Relaxed structures from a DFT study of BH3 adsorbed on Ru(10-11)

They can include metastable forms and reference structures, such as a clean host or a free molecule. Learned potentials proposed many of the starting structures, and made any amorphous part.

A slab (BH3Ru56), relaxed in rev-vdW-DF2 with the first 28 atoms held:
60
Lattice="9.7555 0 0 -4.8777 9.4871 0 0 0 22.5" pbc="T T F"
Ru 3.493 0 6
Ru 8.371 1.355 6
Ru 3.493 2.711 6
Ru -1.385 4.066 6
Ru 3.493 5.421 6
Ru -1.385 6.777 6
Ru 3.493 8.132 6
Ru 0.866 0 6.343
Ru 5.743 1.355 6.343
Ru 0.866 2.711 6.343
Ru 5.744 4.066 6.343
Ru 0.866 5.421 6.343
Ru 5.744 6.777 6.343
Ru 0.866 8.132 6.343
Ru 7.241 0 8.058
Ru 2.363 1.355 8.058
Ru 7.241 2.711 8.058
Ru 2.363 4.066 8.058
Ru -2.515 5.421 8.058
Ru 2.363 6.777 8.058
Ru -2.515 8.132 8.058
Ru 4.614 0 8.401
Ru -0.264 1.355 8.401
Ru 4.614 2.711 8.401
Ru -0.264 4.066 8.401
Ru 4.614 5.421 8.401
Ru -0.264 6.777 8.401
Ru 4.614 8.132 8.401
Ru 6.095 4.078 10.13
Ru 1.226 0.008 10.15
Ru 6.113 1.363 10.152
Ru 1.23 2.723 10.169
Ru 1.224 5.423 10.152
Ru 6.092 6.78 10.155
Ru 1.216 8.142 10.161
Ru 8.348 0.005 10.489
Ru 3.49 1.357 10.484
Ru 8.346 2.712 10.47
Ru 3.482 4.075 10.481
Ru -1.393 5.41 10.501
Ru 3.464 6.786 10.487
Ru -1.406 8.125 10.484
Ru 5.011 0.011 12.144
Ru 0.174 1.338 12.135
Ru 5.008 2.715 12.134
Ru 4.984 5.436 12.144
Ru 5.011 8.13 12.143
Ru 0.141 4.033 12.22
Ru 0.14 6.799 12.151
Ru 2.413 2.703 12.438
Ru 2.355 5.438 12.435
Ru -2.536 6.8 12.424
Ru 2.344 8.134 12.434
Ru -2.52 9.48 12.427
Ru 7.262 1.327 12.483
Ru 7.213 4.142 12.457
B -1.266 2.883 13.562
H -0.001 3.27 13.863
H 8.264 1.749 14.126
H 7.684 3.765 14.168

A slab (BH3Ru56), relaxed in rev-vdW-DF2 with the first 28 atoms held:
60
Lattice="9.7555 0 0 -4.8777 9.4871 0 0 0 22.5" pbc="T T F"
Ru 3.493 0 6
Ru 8.371 1.355 6
Ru 3.493 2.711 6
Ru -1.385 4.066 6
Ru 3.493 5.421 6
Ru -1.385 6.777 6
Ru 3.493 8.132 6
Ru 0.866 0 6.343
Ru 5.743 1.355 6.343
Ru 0.866 2.711 6.343
Ru 5.744 4.066 6.343
Ru 0.866 5.421 6.343
Ru 5.744 6.777 6.343
Ru 0.866 8.132 6.343
Ru 7.241 0 8.058
Ru 2.363 1.355 8.058
Ru 7.241 2.711 8.058
Ru 2.363 4.066 8.058
Ru -2.515 5.421 8.058
Ru 2.363 6.777 8.058
Ru -2.515 8.132 8.058
Ru 4.614 0 8.401
Ru -0.264 1.355 8.401
Ru 4.614 2.711 8.401
Ru -0.264 4.066 8.401
Ru 4.614 5.421 8.401
Ru -0.264 6.777 8.401
Ru 4.614 8.132 8.401
Ru 1.225 0.011 10.157
Ru 6.103 1.368 10.151
Ru 1.226 2.712 10.163
Ru 6.1 4.074 10.152
Ru 1.227 5.436 10.164
Ru 6.103 6.78 10.15
Ru 1.226 8.137 10.154
Ru 8.348 0.004 10.487
Ru 3.483 1.347 10.472
Ru -1.387 2.726 10.489
Ru 3.462 4.071 10.49
Ru -1.387 5.418 10.488
Ru 3.481 6.795 10.471
Ru -1.404 8.14 10.486
Ru 5.014 0.017 12.144
Ru 0.119 1.329 12.137
Ru 5.013 2.713 12.139
Ru 5.015 5.431 12.139
Ru 0.116 6.816 12.139
Ru 5.017 8.127 12.14
Ru 0.126 4.074 12.211
Ru 7.223 1.371 12.423
Ru 7.207 4.075 12.419
Ru -2.535 6.778 12.425
Ru 2.347 8.155 12.424
Ru -2.528 9.479 12.428
Ru 2.386 2.676 12.492
Ru 2.386 5.47 12.492
B 1.504 4.075 13.894
H 0.202 4.078 14.062
H 2.039 2.997 14.343
H 2.04 5.15 14.345

A slab (BH3Ru56), relaxed in rev-vdW-DF2 with the first 28 atoms held:
60
Lattice="9.7555 0 0 -4.8777 9.4871 0 0 0 22.5" pbc="T T F"
Ru 3.493 0 6
Ru 8.371 1.355 6
Ru 3.493 2.711 6
Ru -1.385 4.066 6
Ru 3.493 5.421 6
Ru -1.385 6.777 6
Ru 3.493 8.132 6
Ru 0.866 0 6.343
Ru 5.743 1.355 6.343
Ru 0.866 2.711 6.343
Ru 5.744 4.066 6.343
Ru 0.866 5.421 6.343
Ru 5.744 6.777 6.343
Ru 0.866 8.132 6.343
Ru 7.241 0 8.058
Ru 2.363 1.355 8.058
Ru 7.241 2.711 8.058
Ru 2.363 4.066 8.058
Ru -2.515 5.421 8.058
Ru 2.363 6.777 8.058
Ru -2.515 8.132 8.058
Ru 4.614 0 8.401
Ru -0.264 1.355 8.401
Ru 4.614 2.711 8.401
Ru -0.264 4.066 8.401
Ru 4.614 5.421 8.401
Ru -0.264 6.777 8.401
Ru 4.614 8.132 8.401
Ru 1.228 2.71 10.142
Ru 6.092 4.073 10.138
Ru 6.091 6.784 10.136
Ru 1.226 8.147 10.144
Ru 1.213 0.007 10.156
Ru 6.092 1.365 10.157
Ru 1.224 5.429 10.165
Ru 8.343 0.008 10.493
Ru 3.467 1.357 10.492
Ru -1.397 2.731 10.495
Ru 3.465 4.073 10.485
Ru -1.41 5.426 10.47
Ru 3.464 6.782 10.487
Ru -1.396 8.122 10.498
Ru 5.012 0.022 12.147
Ru 0.134 1.346 12.147
Ru 5.001 2.719 12.145
Ru 5.007 5.427 12.139
Ru 5.002 8.138 12.146
Ru 0.13 4.079 12.188
Ru 0.125 6.777 12.188
Ru 2.338 -0.001 12.427
Ru 7.218 1.369 12.428
Ru 2.358 2.692 12.432
Ru 7.197 4.065 12.437
Ru 2.425 5.428 12.449
Ru -2.56 6.79 12.434
Ru 2.357 8.161 12.431
B -0.954 5.427 13.583
H -0.046 4.331 13.861
H -0.054 6.527 13.862
H -1.491 5.421 14.678

A slab (BH3Ru56), relaxed in rev-vdW-DF2 with the first 28 atoms held:
60
Lattice="9.7555 0 0 -4.8777 9.4871 0 0 0 22.5" pbc="T T F"
Ru 3.493 0 6
Ru 8.371 1.355 6
Ru 3.493 2.711 6
Ru -1.385 4.066 6
Ru 3.493 5.421 6
Ru -1.385 6.777 6
Ru 3.493 8.132 6
Ru 0.866 0 6.343
Ru 5.743 1.355 6.343
Ru 0.866 2.711 6.343
Ru 5.744 4.066 6.343
Ru 0.866 5.421 6.343
Ru 5.744 6.777 6.343
Ru 0.866 8.132 6.343
Ru 7.241 0 8.058
Ru 2.363 1.355 8.058
Ru 7.241 2.711 8.058
Ru 2.363 4.066 8.058
Ru -2.515 5.421 8.058
Ru 2.363 6.777 8.058
Ru -2.515 8.132 8.058
Ru 4.614 0 8.401
Ru -0.264 1.355 8.401
Ru 4.614 2.711 8.401
Ru -0.264 4.066 8.401
Ru 4.614 5.421 8.401
Ru -0.264 6.777 8.401
Ru 4.614 8.132 8.401
Ru 6.106 1.363 10.148
Ru 1.228 2.718 10.146
Ru 6.106 4.073 10.146
Ru 1.216 0.014 10.164
Ru 1.216 5.425 10.162
Ru 6.093 6.782 10.156
Ru 1.216 8.143 10.155
Ru 8.35 0.009 10.481
Ru 3.465 1.359 10.484
Ru -1.373 2.716 10.508
Ru 3.464 4.074 10.485
Ru -1.406 5.423 10.48
Ru 3.467 6.778 10.492
Ru -1.408 8.141 10.49
Ru 5.005 0.008 12.146
Ru 5.024 2.716 12.136
Ru 5.007 5.422 12.147
Ru 0.127 6.795 12.143
Ru 5.01 8.126 12.141
Ru 0.116 1.339 12.215
Ru 0.116 4.098 12.215
Ru 7.195 1.354 12.421
Ru 7.195 4.08 12.418
Ru 2.372 5.484 12.426
Ru -2.544 6.775 12.427
Ru 2.335 8.147 12.424
Ru -2.504 9.441 12.427
Ru 2.446 2.715 12.483
B 0.742 2.72 13.766
H 0.045 1.628 14.028
H 0.044 3.815 14.023
H 1.885 2.722 14.344
